Relaxed structures from a DFT study of these cases:
- a 2-atom W cluster on bare Si(100), with buckled dimers (p(2×2))
- a single W adatom on bare Si(100), with buckled dimers (p(2×2))
- a 3-atom W cluster on bare Si(100), with buckled dimers (p(2×2))
- a 4-atom W cluster on bare Si(100), with buckled dimers (p(2×2))
- a 5-atom W cluster on bare Si(100), with buckled dimers (p(2×2))
- a 6-atom W cluster on bare Si(100), with buckled dimers (p(2×2))

They can include metastable forms and reference structures, such as a clean host or a free molecule. Learned potentials proposed many of the starting structures, and made any amorphous part.

A slab (H16Si56W3), relaxed in r2SCAN+rVV10 with the first 32 atoms held:
75
Lattice="10.8715 0 0 0 10.8715 0 0 0 27.7" pbc="T T F"
H 0.814 0.798 2.007
H 6.227 0.815 2
H 1.92 1.904 2.007
H 7.338 1.927 2
H 3.515 3.532 2.007
H 8.969 3.509 2
H 4.622 4.638 2.007
H 10.08 4.621 2
H 6.25 6.233 2.007
H 0.791 6.251 2
H 7.356 7.34 2.007
H 1.903 7.362 2
H 3.533 8.945 2
H 8.951 8.968 2.007
H 4.644 10.056 2
H 10.057 10.074 2.007
Si 0 0 2.928
Si 5.436 0 2.928
Si 2.718 2.718 2.928
Si 8.154 2.718 2.928
Si 0 5.436 2.928
Si 5.436 5.436 2.928
Si 2.718 8.154 2.928
Si 8.154 8.154 2.928
Si 4.077 1.359 4.287
Si 9.513 1.359 4.287
Si 1.359 4.077 4.287
Si 6.795 4.077 4.287
Si 4.077 6.795 4.287
Si 9.513 6.795 4.287
Si 1.359 9.513 4.287
Si 6.795 9.513 4.287
Si 5.459 2.716 5.647
Si 2.692 5.47 5.648
Si 0.042 8.116 5.649
Si 5.426 8.145 5.624
Si 2.694 10.867 5.638
Si 8.168 0 5.655
Si 10.85 2.744 5.659
Si 8.181 5.411 5.659
Si 4.088 4.114 6.916
Si 6.815 6.802 6.932
Si 9.581 9.518 6.938
Si 1.351 1.386 6.964
Si 6.841 1.386 7.048
Si 3.946 9.38 6.984
Si 9.552 4.112 7.115
Si 1.344 6.774 7.118
Si 5.291 10.851 8.14
Si 2.67 2.844 8.237
Si 8.207 8.155 8.239
Si 0.023 -0.001 8.313
Si 5.411 5.497 8.26
Si 8.21 2.746 8.531
Si 0.019 5.443 8.607
Si 2.665 8.115 8.565
Si 3.954 1.373 9.488
Si 6.684 9.376 9.467
Si 6.706 4.161 9.733
Si 9.614 1.289 9.822
Si 4.077 6.652 9.81
Si 1.248 9.571 9.823
Si 1.53 4.071 9.86
Si 9.553 7.025 9.872
W 6.52 0.944 10.134
Si 7.488 6.236 10.544
Si 0.672 2.157 10.922
Si 2.39 0.396 11.028
Si 4.914 3.261 10.985
Si 5.74 7.823 11.016
Si 3.213 4.986 11.289
Si 10.457 8.689 11.316
Si 8.779 10.491 11.286
W 4.703 0.989 11.904
W 6.474 10.116 11.883

A slab (H16Si56W3), relaxed in r2SCAN+rVV10 with the first 32 atoms held:
75
Lattice="10.8715 0 0 0 10.8715 0 0 0 27.7" pbc="T T F"
H 0.814 0.798 2.007
H 6.227 0.815 2
H 1.92 1.904 2.007
H 7.338 1.927 2
H 3.515 3.532 2.007
H 8.969 3.509 2
H 4.622 4.638 2.007
H 10.08 4.621 2
H 6.25 6.233 2.007
H 0.791 6.251 2
H 7.356 7.34 2.007
H 1.903 7.362 2
H 3.533 8.945 2
H 8.951 8.968 2.007
H 4.644 10.056 2
H 10.057 10.074 2.007
Si 0 0 2.928
Si 5.436 0 2.928
Si 2.718 2.718 2.928
Si 8.154 2.718 2.928
Si 0 5.436 2.928
Si 5.436 5.436 2.928
Si 2.718 8.154 2.928
Si 8.154 8.154 2.928
Si 4.077 1.359 4.287
Si 9.513 1.359 4.287
Si 1.359 4.077 4.287
Si 6.795 4.077 4.287
Si 4.077 6.795 4.287
Si 9.513 6.795 4.287
Si 1.359 9.513 4.287
Si 6.795 9.513 4.287
Si 8.143 0 5.637
Si 5.44 2.702 5.637
Si 10.861 2.735 5.649
Si 8.166 5.43 5.649
Si 2.709 5.456 5.648
Si 0.025 8.141 5.648
Si 5.398 8.183 5.656
Si 2.742 10.838 5.656
Si 1.368 1.358 6.922
Si 4.053 4.06 6.94
Si 6.79 6.808 6.921
Si 9.5 9.485 6.94
Si 6.734 1.294 7.027
Si 9.582 4.15 7.048
Si 1.467 6.899 7.077
Si 4.038 9.477 7.117
Si 5.392 5.475 8.211
Si 0.039 10.828 8.211
Si 2.671 2.73 8.277
Si 8.165 8.107 8.277
Si 8.066 2.63 8.429
Si 0.13 5.567 8.43
Si 5.391 10.826 8.491
Si 2.735 8.171 8.653
Si 9.749 1.336 9.691
Si 4.015 1.464 9.724
Si 6.772 4.315 9.689
Si 6.9 9.45 9.724
Si 1.508 4.079 9.834
Si 9.514 6.945 9.834
W 9.5 4.064 9.87
Si 4.169 6.609 9.861
Si 1.173 9.605 9.861
Si 2.048 0.719 10.864
W 7.532 2.098 10.9
Si 6.155 7.483 10.865
Si 5.171 3.08 11.064
Si 8.513 10.608 11.065
Si 0.319 2.45 11.235
Si 7.886 5.754 11.236
Si 3.332 4.856 11.335
Si 10.291 8.769 11.334
W 8.998 3.561 12.09

A slab (H16Si56W3), relaxed in r2SCAN+rVV10 with the first 32 atoms held:
75
Lattice="10.8715 0 0 0 10.8715 0 0 0 27.7" pbc="T T F"
H 0.814 0.798 2.007
H 6.227 0.815 2
H 1.92 1.904 2.007
H 7.338 1.927 2
H 3.515 3.532 2.007
H 8.969 3.509 2
H 4.622 4.638 2.007
H 10.08 4.621 2
H 6.25 6.233 2.007
H 0.791 6.251 2
H 7.356 7.34 2.007
H 1.903 7.362 2
H 3.533 8.945 2
H 8.951 8.968 2.007
H 4.644 10.056 2
H 10.057 10.074 2.007
Si 0 0 2.928
Si 5.436 0 2.928
Si 2.718 2.718 2.928
Si 8.154 2.718 2.928
Si 0 5.436 2.928
Si 5.436 5.436 2.928
Si 2.718 8.154 2.928
Si 8.154 8.154 2.928
Si 4.077 1.359 4.287
Si 9.513 1.359 4.287
Si 1.359 4.077 4.287
Si 6.795 4.077 4.287
Si 4.077 6.795 4.287
Si 9.513 6.795 4.287
Si 1.359 9.513 4.287
Si 6.795 9.513 4.287
Si 10.862 2.71 5.637
Si 2.73 5.442 5.634
Si 8.14 5.431 5.637
Si 0.009 8.163 5.635
Si 5.398 8.194 5.65
Si 8.129 0.021 5.656
Si 5.461 2.69 5.655
Si 2.753 10.838 5.65
Si 1.351 1.317 6.925
Si 4.082 4.058 6.945
Si 6.75 6.793 6.925
Si 9.496 9.515 6.947
Si 9.462 4.032 7.016
Si 1.478 6.912 7.008
Si 6.758 1.32 7.117
Si 4.101 9.541 7.131
Si 2.747 2.634 8.229
Si 0.044 5.483 8.154
Si 8.068 8.186 8.231
Si 5.404 5.451 8.271
Si 0.013 10.842 8.273
Si 8.118 2.684 8.514
Si 2.766 8.204 8.568
Si 5.431 10.869 8.631
Si 1.491 4.118 9.505
Si 9.553 6.93 9.506
Si 9.592 1.267 9.754
Si 6.701 4.16 9.753
Si 4.23 6.774 9.809
Si 1.336 9.667 9.811
Si 3.91 1.426 9.862
Si 6.86 9.349 9.864
W 9.827 4.394 10.156
Si 4.799 3.334 10.936
Si 8.766 10.239 10.94
Si 0.531 2.227 10.967
Si 3.096 5.099 11.033
Si 7.661 5.968 10.967
Si 10.531 8.535 11.035
Si 2.207 0.489 11.272
Si 5.923 7.644 11.271
W 0.799 4.497 11.909
W 9.93 6.237 11.91

A slab (H16Si56W3), relaxed in r2SCAN+rVV10 with the first 32 atoms held:
75
Lattice="10.8715 0 0 0 10.8715 0 0 0 27.7" pbc="T T F"
H 0.814 0.798 2.007
H 6.227 0.815 2
H 1.92 1.904 2.007
H 7.338 1.927 2
H 3.515 3.532 2.007
H 8.969 3.509 2
H 4.622 4.638 2.007
H 10.08 4.621 2
H 6.25 6.233 2.007
H 0.791 6.251 2
H 7.356 7.34 2.007
H 1.903 7.362 2
H 3.533 8.945 2
H 8.951 8.968 2.007
H 4.644 10.056 2
H 10.057 10.074 2.007
Si 0 0 2.928
Si 5.436 0 2.928
Si 2.718 2.718 2.928
Si 8.154 2.718 2.928
Si 0 5.436 2.928
Si 5.436 5.436 2.928
Si 2.718 8.154 2.928
Si 8.154 8.154 2.928
Si 4.077 1.359 4.287
Si 9.513 1.359 4.287
Si 1.359 4.077 4.287
Si 6.795 4.077 4.287
Si 4.077 6.795 4.287
Si 9.513 6.795 4.287
Si 1.359 9.513 4.287
Si 6.795 9.513 4.287
Si 8.143 0.021 5.649
Si 5.461 2.705 5.644
Si 10.835 2.748 5.649
Si 2.708 5.437 5.634
Si 10.87 8.145 5.632
Si 5.428 8.166 5.649
Si 2.728 10.868 5.643
Si 8.18 5.401 5.653
Si 1.344 1.365 6.916
Si 4.067 4.052 6.94
Si 6.814 6.795 6.926
Si 9.486 9.497 6.948
Si 1.292 6.735 7.016
Si 4.138 9.582 7.037
Si 6.901 1.469 7.08
Si 9.488 4.05 7.119
Si 10.828 0.035 8.217
Si 5.463 5.407 8.213
Si 2.709 2.686 8.258
Si 8.115 8.161 8.288
Si 5.576 0.109 8.413
Si 2.633 8.066 8.408
Si 10.828 5.406 8.498
Si 8.198 2.724 8.65
Si 1.428 3.986 9.73
Si 4.318 6.796 9.683
Si 9.445 6.898 9.749
Si 1.354 9.779 9.702
Si 4.007 1.454 9.795
Si 6.717 4.255 9.844
Si 6.948 9.508 9.834
Si 9.629 1.173 9.881
W 4.072 9.483 9.861
W 2.074 7.537 10.88
Si 0.662 2.101 11.004
Si 4.794 3.425 10.974
Si 3.023 5.18 11.047
Si 7.563 6.149 11.034
Si 10.606 8.531 11.056
Si 2.405 0.348 11.248
Si 5.755 7.872 11.227
Si 8.766 10.297 11.327
W 3.544 9.011 12.066

A slab (H16Si56W3, net moment 1 μB), relaxed in PBEsol with the first 32 atoms held:
75
Lattice="10.8715 0 0 0 10.8715 0 0 0 27.7" pbc="T T F"
H 0.814 0.798 2.007
H 6.227 0.815 2
H 1.92 1.904 2.007
H 7.338 1.927 2
H 3.515 3.532 2.007
H 8.969 3.509 2
H 4.622 4.638 2.007
H 10.08 4.621 2
H 6.25 6.233 2.007
H 0.791 6.251 2
H 7.356 7.34 2.007
H 1.903 7.362 2
H 3.533 8.945 2
H 8.951 8.968 2.007
H 4.644 10.056 2
H 10.057 10.074 2.007
Si 0 0 2.928
Si 5.436 0 2.928
Si 2.718 2.718 2.928
Si 8.154 2.718 2.928
Si 0 5.436 2.928
Si 5.436 5.436 2.928
Si 2.718 8.154 2.928
Si 8.154 8.154 2.928
Si 4.077 1.359 4.287
Si 9.513 1.359 4.287
Si 1.359 4.077 4.287
Si 6.795 4.077 4.287
Si 4.077 6.795 4.287
Si 9.513 6.795 4.287
Si 1.359 9.513 4.287
Si 6.795 9.513 4.287
Si 10.858 2.715 5.648
Si 2.742 5.433 5.622
Si 8.148 5.426 5.648
Si 0.003 8.172 5.622
Si 5.391 8.194 5.636
Si 2.755 10.829 5.636
Si 8.131 0.02 5.651
Si 5.461 2.689 5.652
Si 1.355 1.298 6.912
Si 4.079 4.048 6.946
Si 6.732 6.792 6.913
Si 9.489 9.51 6.944
Si 9.469 4.037 7.039
Si 1.517 6.949 6.95
Si 6.757 1.316 7.104
Si 4.093 9.53 7.107
Si 0.103 5.531 8.08
Si 2.745 2.621 8.238
Si 8.06 8.178 8.237
Si 5.391 5.451 8.273
Si 0.018 10.824 8.271
Si 8.107 2.667 8.511
Si 2.77 8.203 8.554
Si 5.415 10.848 8.589
Si 1.478 4.137 9.426
Si 9.581 6.916 9.423
Si 9.577 1.244 9.744
Si 6.685 4.137 9.745
Si 4.208 6.77 9.805
Si 1.337 9.642 9.805
Si 3.819 1.266 9.873
Si 6.702 9.25 9.875
W 9.828 4.404 10.007
Si 4.545 3.385 10.433
Si 8.823 9.976 10.429
Si 2.992 5.13 11
Si 10.568 8.427 11.001
Si 0.353 2.066 11.21
Si 7.496 5.777 11.223
Si 2.16 0.403 11.344
Si 5.838 7.592 11.347
W 0.682 4.383 11.789
W 9.812 6.121 11.791

A slab (H16Si56W3, net moment 1 μB), relaxed in rev-vdW-DF2 with the first 32 atoms held:
75
Lattice="10.8715 0 0 0 10.8715 0 0 0 27.7" pbc="T T F"
H 0.814 0.798 2.007
H 6.227 0.815 2
H 1.92 1.904 2.007
H 7.338 1.927 2
H 3.515 3.532 2.007
H 8.969 3.509 2
H 4.622 4.638 2.007
H 10.08 4.621 2
H 6.25 6.233 2.007
H 0.791 6.251 2
H 7.356 7.34 2.007
H 1.903 7.362 2
H 3.533 8.945 2
H 8.951 8.968 2.007
H 4.644 10.056 2
H 10.057 10.074 2.007
Si 0 0 2.928
Si 5.436 0 2.928
Si 2.718 2.718 2.928
Si 8.154 2.718 2.928
Si 0 5.436 2.928
Si 5.436 5.436 2.928
Si 2.718 8.154 2.928
Si 8.154 8.154 2.928
Si 4.077 1.359 4.287
Si 9.513 1.359 4.287
Si 1.359 4.077 4.287
Si 6.795 4.077 4.287
Si 4.077 6.795 4.287
Si 9.513 6.795 4.287
Si 1.359 9.513 4.287
Si 6.795 9.513 4.287
Si 10.853 2.716 5.646
Si 2.748 5.429 5.643
Si 0.007 8.171 5.643
Si 8.137 0.015 5.668
Si 5.463 2.69 5.666
Si 8.143 5.433 5.655
Si 5.391 8.194 5.655
Si 2.744 10.838 5.657
Si 1.333 1.315 6.935
Si 6.726 6.784 6.943
Si 4.082 4.038 6.985
Si 9.482 4.048 7.05
Si 1.515 6.935 6.984
Si 9.491 9.509 6.987
Si 6.765 1.315 7.124
Si 4.09 9.537 7.139
Si 0.082 5.544 8.156
Si 2.718 2.618 8.266
Si 5.403 5.436 8.323
Si 8.059 8.159 8.277
Si 0.019 10.836 8.329
Si 8.109 2.693 8.532
Si 5.406 0.007 8.626
Si 2.772 8.191 8.595
Si 1.556 4.207 9.487
Si 9.598 6.941 9.505
Si 9.595 1.3 9.823
Si 6.676 4.125 9.82
Si 3.847 1.361 9.902
Si 4.228 6.766 9.866
Si 6.721 9.284 9.907
Si 1.37 9.664 9.869
W 9.92 4.356 10.191
Si 8.8 10.078 10.586
Si 4.753 3.279 10.948
Si 3.099 5.082 11.108
Si 10.56 8.499 11.083
Si 7.529 5.817 11.254
Si 2.293 0.356 11.445
Si 0.403 2.012 11.357
Si 5.831 7.653 11.439
W 0.778 4.333 11.895
W 9.841 6.154 11.857

A slab (H16Si56W3), relaxed in PBEsol with the first 32 atoms held:
75
Lattice="10.8715 0 0 0 10.8715 0 0 0 27.7" pbc="T T F"
H 0.814 0.798 2.007
H 6.227 0.815 2
H 1.92 1.904 2.007
H 7.338 1.927 2
H 3.515 3.532 2.007
H 8.969 3.509 2
H 4.622 4.638 2.007
H 10.08 4.621 2
H 6.25 6.233 2.007
H 0.791 6.251 2
H 7.356 7.34 2.007
H 1.903 7.362 2
H 3.533 8.945 2
H 8.951 8.968 2.007
H 4.644 10.056 2
H 10.057 10.074 2.007
Si 0 0 2.928
Si 5.436 0 2.928
Si 2.718 2.718 2.928
Si 8.154 2.718 2.928
Si 0 5.436 2.928
Si 5.436 5.436 2.928
Si 2.718 8.154 2.928
Si 8.154 8.154 2.928
Si 4.077 1.359 4.287
Si 9.513 1.359 4.287
Si 1.359 4.077 4.287
Si 6.795 4.077 4.287
Si 4.077 6.795 4.287
Si 9.513 6.795 4.287
Si 1.359 9.513 4.287
Si 6.795 9.513 4.287
Si 8.142 0.02 5.643
Si 5.463 2.701 5.641
Si 10.828 2.756 5.649
Si 2.714 5.43 5.621
Si 0.004 8.14 5.623
Si 5.421 8.173 5.645
Si 2.728 10.868 5.644
Si 8.184 5.4 5.65
Si 1.351 1.382 6.909
Si 4.063 4.043 6.931
Si 6.806 6.792 6.909
Si 9.487 9.491 6.931
Si 1.293 6.717 6.989
Si 4.133 9.582 7.045
Si 6.91 1.47 7.072
Si 9.475 4.045 7.125
Si 10.831 0.041 8.19
Si 5.476 5.392 8.194
Si 2.726 2.67 8.274
Si 8.097 8.166 8.271
Si 5.565 0.142 8.416
Si 2.627 8.044 8.378
Si 10.838 5.399 8.481
Si 8.178 2.732 8.66
Si 1.485 4.046 9.731
Si 4.345 6.802 9.657
Si 9.489 6.927 9.722
Si 1.385 9.805 9.656
Si 4.093 1.528 9.82
W 4.056 9.494 9.833
Si 6.951 9.54 9.812
Si 9.607 1.149 9.86
Si 6.587 4.152 9.86
Si 7.422 6.223 10.689
Si 0.78 2.002 10.768
W 2.079 7.528 10.815
Si 10.637 8.563 11.044
Si 3.108 5.206 11.058
Si 2.49 0.346 11.228
Si 5.772 7.922 11.207
Si 4.844 3.348 11.344
Si 8.78 10.285 11.334
W 3.546 8.985 12.042

A slab (H16Si56W3), relaxed in rev-vdW-DF2 with the first 32 atoms held:
75
Lattice="10.8715 0 0 0 10.8715 0 0 0 27.7" pbc="T T F"
H 0.814 0.798 2.007
H 6.227 0.815 2
H 1.92 1.904 2.007
H 7.338 1.927 2
H 3.515 3.532 2.007
H 8.969 3.509 2
H 4.622 4.638 2.007
H 10.08 4.621 2
H 6.25 6.233 2.007
H 0.791 6.251 2
H 7.356 7.34 2.007
H 1.903 7.362 2
H 3.533 8.945 2
H 8.951 8.968 2.007
H 4.644 10.056 2
H 10.057 10.074 2.007
Si 0 0 2.928
Si 5.436 0 2.928
Si 2.718 2.718 2.928
Si 8.154 2.718 2.928
Si 0 5.436 2.928
Si 5.436 5.436 2.928
Si 2.718 8.154 2.928
Si 8.154 8.154 2.928
Si 4.077 1.359 4.287
Si 9.513 1.359 4.287
Si 1.359 4.077 4.287
Si 6.795 4.077 4.287
Si 4.077 6.795 4.287
Si 9.513 6.795 4.287
Si 1.359 9.513 4.287
Si 6.795 9.513 4.287
Si 2.712 5.434 5.638
Si 0.003 8.143 5.637
Si 8.144 0.018 5.654
Si 5.46 2.702 5.653
Si 10.835 2.749 5.663
Si 8.183 5.402 5.663
Si 5.428 8.165 5.661
Si 2.728 10.866 5.659
Si 1.354 1.377 6.945
Si 6.814 6.791 6.947
Si 4.065 4.049 6.957
Si 1.297 6.729 7.019
Si 9.488 9.493 6.959
Si 6.906 1.464 7.091
Si 9.483 4.047 7.139
Si 4.138 9.575 7.064
Si 10.832 0.035 8.236
Si 5.48 5.388 8.236
Si 2.736 2.669 8.312
Si 8.108 8.169 8.315
Si 5.566 0.126 8.447
Si 2.619 8.048 8.449
Si 10.84 5.404 8.507
Si 8.177 2.737 8.676
Si 4.366 6.784 9.739
Si 1.356 9.793 9.742
Si 1.49 4.057 9.768
Si 9.486 6.915 9.77
Si 9.595 1.164 9.901
Si 4.099 1.52 9.875
Si 6.604 4.152 9.904
W 4.061 9.493 9.895
Si 6.96 9.53 9.878
Si 0.738 2.054 10.856
Si 7.493 6.158 10.883
W 2.094 7.518 10.911
Si 3.113 5.181 11.144
Si 10.626 8.533 11.138
Si 2.467 0.362 11.291
Si 5.801 7.896 11.294
Si 4.898 3.3 11.433
Si 8.749 10.328 11.431
W 3.572 9.002 12.121

A slab (H16Si56W4), relaxed in r2SCAN+rVV10 with the first 32 atoms held:
76
Lattice="10.8715 0 0 0 10.8715 0 0 0 27.7" pbc="T T F"
H 0.814 0.798 2.007
H 6.227 0.815 2
H 1.92 1.904 2.007
H 7.338 1.927 2
H 3.515 3.532 2.007
H 8.969 3.509 2
H 4.622 4.638 2.007
H 10.08 4.621 2
H 6.25 6.233 2.007
H 0.791 6.251 2
H 7.356 7.34 2.007
H 1.903 7.362 2
H 3.533 8.945 2
H 8.951 8.968 2.007
H 4.644 10.056 2
H 10.057 10.074 2.007
Si 0 0 2.928
Si 5.436 0 2.928
Si 2.718 2.718 2.928
Si 8.154 2.718 2.928
Si 0 5.436 2.928
Si 5.436 5.436 2.928
Si 2.718 8.154 2.928
Si 8.154 8.154 2.928
Si 4.077 1.359 4.287
Si 9.513 1.359 4.287
Si 1.359 4.077 4.287
Si 6.795 4.077 4.287
Si 4.077 6.795 4.287
Si 9.513 6.795 4.287
Si 1.359 9.513 4.287
Si 6.795 9.513 4.287
Si 0.012 2.723 5.631
Si 5.424 2.713 5.631
Si 8.154 5.453 5.631
Si 8.153 10.855 5.632
Si 2.684 5.471 5.655
Si 0.039 8.116 5.655
Si 5.397 8.192 5.655
Si 2.752 10.837 5.655
Si 1.389 1.353 6.929
Si 4.048 4.083 6.929
Si 6.785 6.828 6.928
Si 9.523 9.479 6.929
Si 6.705 1.266 6.99
Si 9.602 4.17 6.99
Si 1.407 6.839 7.148
Si 4.029 9.469 7.148
Si 8.154 2.718 8.104
Si 5.338 5.534 8.201
Si 0.098 10.774 8.201
Si 2.718 2.718 8.266
Si 8.154 8.154 8.266
Si 0.032 5.468 8.532
Si 5.404 10.84 8.532
Si 2.718 8.154 8.697
Si 9.613 1.259 9.501
Si 6.695 4.178 9.501
Si 3.953 1.416 9.783
Si 1.484 4.02 9.783
Si 9.456 6.92 9.783
Si 6.852 9.388 9.783
Si 4.21 6.661 9.895
Si 1.226 9.647 9.895
W 7.123 1.688 10.173
W 9.184 3.748 10.174
Si 0.468 2.212 10.998
Si 4.968 3.224 10.998
Si 7.648 5.904 10.999
Si 8.659 10.405 10.999
Si 2.216 0.539 11.233
Si 3.22 4.898 11.233
Si 5.975 7.651 11.233
Si 10.333 8.657 11.232
W 9.01 1.862 11.94
W 7.297 3.575 11.94

A slab (H16Si56W4), relaxed in r2SCAN+rVV10 with the first 32 atoms held:
76
Lattice="10.8715 0 0 0 10.8715 0 0 0 27.7" pbc="T T F"
H 0.814 0.798 2.007
H 6.227 0.815 2
H 1.92 1.904 2.007
H 7.338 1.927 2
H 3.515 3.532 2.007
H 8.969 3.509 2
H 4.622 4.638 2.007
H 10.08 4.621 2
H 6.25 6.233 2.007
H 0.791 6.251 2
H 7.356 7.34 2.007
H 1.903 7.362 2
H 3.533 8.945 2
H 8.951 8.968 2.007
H 4.644 10.056 2
H 10.057 10.074 2.007
Si 0 0 2.928
Si 5.436 0 2.928
Si 2.718 2.718 2.928
Si 8.154 2.718 2.928
Si 0 5.436 2.928
Si 5.436 5.436 2.928
Si 2.718 8.154 2.928
Si 8.154 8.154 2.928
Si 4.077 1.359 4.287
Si 9.513 1.359 4.287
Si 1.359 4.077 4.287
Si 6.795 4.077 4.287
Si 4.077 6.795 4.287
Si 9.513 6.795 4.287
Si 1.359 9.513 4.287
Si 6.795 9.513 4.287
Si 0.014 2.723 5.631
Si 5.423 2.712 5.632
Si 8.152 5.451 5.637
Si 8.156 10.857 5.638
Si 2.687 5.468 5.654
Si 0.034 8.115 5.651
Si 5.402 8.192 5.65
Si 2.75 10.839 5.654
Si 1.396 1.36 6.932
Si 4.04 4.075 6.931
Si 6.772 6.822 6.933
Si 9.535 9.485 6.934
Si 6.705 1.273 6.995
Si 9.603 4.163 6.992
Si 1.399 6.836 7.132
Si 4.037 9.471 7.132
Si 8.158 2.716 8.103
Si 5.339 5.514 8.211
Si 0.097 10.792 8.212
Si 2.718 2.717 8.281
Si 8.153 8.153 8.256
Si 0.049 5.449 8.522
Si 5.388 10.857 8.524
Si 2.719 8.153 8.649
Si 9.564 1.209 9.508
Si 6.742 4.226 9.508
Si 9.453 6.885 9.749
Si 3.984 1.453 9.808
Si 1.451 3.98 9.807
Si 6.852 9.418 9.751
Si 4.065 6.57 9.862
Si 1.371 9.735 9.863
W 7.076 1.734 10.135
W 9.231 3.703 10.137
Si 10.308 8.791 10.848
Si 5.996 7.515 10.854
Si 0.458 2.156 11.013
Si 4.977 3.276 11.015
Si 7.718 5.897 11.051
Si 8.586 10.406 11.052
Si 2.303 0.55 11.303
Si 3.133 4.883 11.301
W 8.998 1.856 11.93
W 7.309 3.576 11.932

A slab (H16Si56W4), relaxed in r2SCAN+rVV10 with the first 32 atoms held:
76
Lattice="10.8715 0 0 0 10.8715 0 0 0 27.7" pbc="T T F"
H 0.814 0.798 2.007
H 6.227 0.815 2
H 1.92 1.904 2.007
H 7.338 1.927 2
H 3.515 3.532 2.007
H 8.969 3.509 2
H 4.622 4.638 2.007
H 10.08 4.621 2
H 6.25 6.233 2.007
H 0.791 6.251 2
H 7.356 7.34 2.007
H 1.903 7.362 2
H 3.533 8.945 2
H 8.951 8.968 2.007
H 4.644 10.056 2
H 10.057 10.074 2.007
Si 0 0 2.928
Si 5.436 0 2.928
Si 2.718 2.718 2.928
Si 8.154 2.718 2.928
Si 0 5.436 2.928
Si 5.436 5.436 2.928
Si 2.718 8.154 2.928
Si 8.154 8.154 2.928
Si 4.077 1.359 4.287
Si 9.513 1.359 4.287
Si 1.359 4.077 4.287
Si 6.795 4.077 4.287
Si 4.077 6.795 4.287
Si 9.513 6.795 4.287
Si 1.359 9.513 4.287
Si 6.795 9.513 4.287
Si 2.701 -0.001 5.634
Si 8.176 0.002 5.635
Si 5.445 2.737 5.639
Si 10.827 2.756 5.646
Si 5.434 8.139 5.637
Si 8.188 5.395 5.654
Si 2.701 5.452 5.654
Si 0.02 8.132 5.656
Si 1.313 1.366 6.917
Si 6.798 6.754 6.932
Si 6.953 1.509 6.987
Si 4.07 4.096 6.969
Si 4.063 9.502 6.991
Si 9.523 9.495 6.966
Si 9.531 4.089 7.136
Si 1.324 6.752 7.101
Si 5.534 0.103 8.113
Si 2.627 2.757 8.228
Si 10.86 0.018 8.276
Si 5.457 5.426 8.305
Si 8.186 8.066 8.25
Si 2.7 8.1 8.485
Si 8.204 2.748 8.599
Si 10.865 5.421 8.604
Si 3.956 1.368 9.515
Si 6.828 9.448 9.528
Si 1.302 9.594 9.743
Si 9.646 1.279 9.836
Si 6.737 4.189 9.838
Si 4.204 6.753 9.811
W 4.282 9.732 9.844
Si 1.385 3.903 9.852
Si 9.327 6.787 9.854
Si 3.281 4.836 10.903
Si 10.313 8.663 10.868
Si 4.991 3.09 11.042
Si 2.085 0.482 11.14
Si 8.654 10.373 11.089
Si 5.971 7.575 11.215
Si 0.416 2.237 11.293
Si 7.674 5.841 11.323
W 4.381 0.767 11.889
W 6.254 9.963 11.872
W 4.034 9.174 12.244

A slab (H16Si56W4), relaxed in r2SCAN+rVV10 with the first 32 atoms held:
76
Lattice="10.8715 0 0 0 10.8715 0 0 0 27.7" pbc="T T F"
H 0.814 0.798 2.007
H 6.227 0.815 2
H 1.92 1.904 2.007
H 7.338 1.927 2
H 3.515 3.532 2.007
H 8.969 3.509 2
H 4.622 4.638 2.007
H 10.08 4.621 2
H 6.25 6.233 2.007
H 0.791 6.251 2
H 7.356 7.34 2.007
H 1.903 7.362 2
H 3.533 8.945 2
H 8.951 8.968 2.007
H 4.644 10.056 2
H 10.057 10.074 2.007
Si 0 0 2.928
Si 5.436 0 2.928
Si 2.718 2.718 2.928
Si 8.154 2.718 2.928
Si 0 5.436 2.928
Si 5.436 5.436 2.928
Si 2.718 8.154 2.928
Si 8.154 8.154 2.928
Si 4.077 1.359 4.287
Si 9.513 1.359 4.287
Si 1.359 4.077 4.287
Si 6.795 4.077 4.287
Si 4.077 6.795 4.287
Si 9.513 6.795 4.287
Si 1.359 9.513 4.287
Si 6.795 9.513 4.287
Si 5.402 2.75 5.64
Si 10.849 2.745 5.643
Si 0.007 8.141 5.613
Si 8.161 10.863 5.594
Si 2.76 5.41 5.679
Si 8.174 5.417 5.663
Si 5.398 8.183 5.656
Si 2.73 10.862 5.663
Si 1.38 1.397 6.938
Si 6.79 1.358 6.898
Si 6.788 6.822 6.932
Si 9.542 9.533 6.922
Si 1.263 6.701 6.98
Si 4.149 4.111 7.116
Si 9.522 4.067 7.104
Si 3.985 9.443 7.1
Si 8.171 8.201 8.235
Si 0.107 10.804 8.237
Si 2.589 2.82 8.347
Si 5.526 0.023 8.363
Si 8.174 2.572 8.354
Si 5.586 5.516 8.448
Si 2.527 7.98 8.43
Si 10.818 5.496 8.54
Si 6.753 9.331 9.71
Si 9.775 1.174 9.787
Si 9.124 6.695 9.789
W 4.085 9.318 9.842
Si 1.35 4.126 9.903
Si 7.359 4.789 9.942
Si 4.047 6.596 9.86
Si 1.31 9.56 9.885
Si 3.638 1.548 9.968
Si 9.781 8.946 10.551
W 5.786 0.671 10.705
W 7.849 2.551 10.733
Si 5.368 3.167 10.855
Si 10.372 3.093 11.19
Si 5.661 7.815 11.173
Si 8.184 10.78 11.177
Si 3.372 4.732 11.258
Si 0.853 1.25 11.364
W 2.84 10.719 11.467
Si 4.926 9.786 12.31
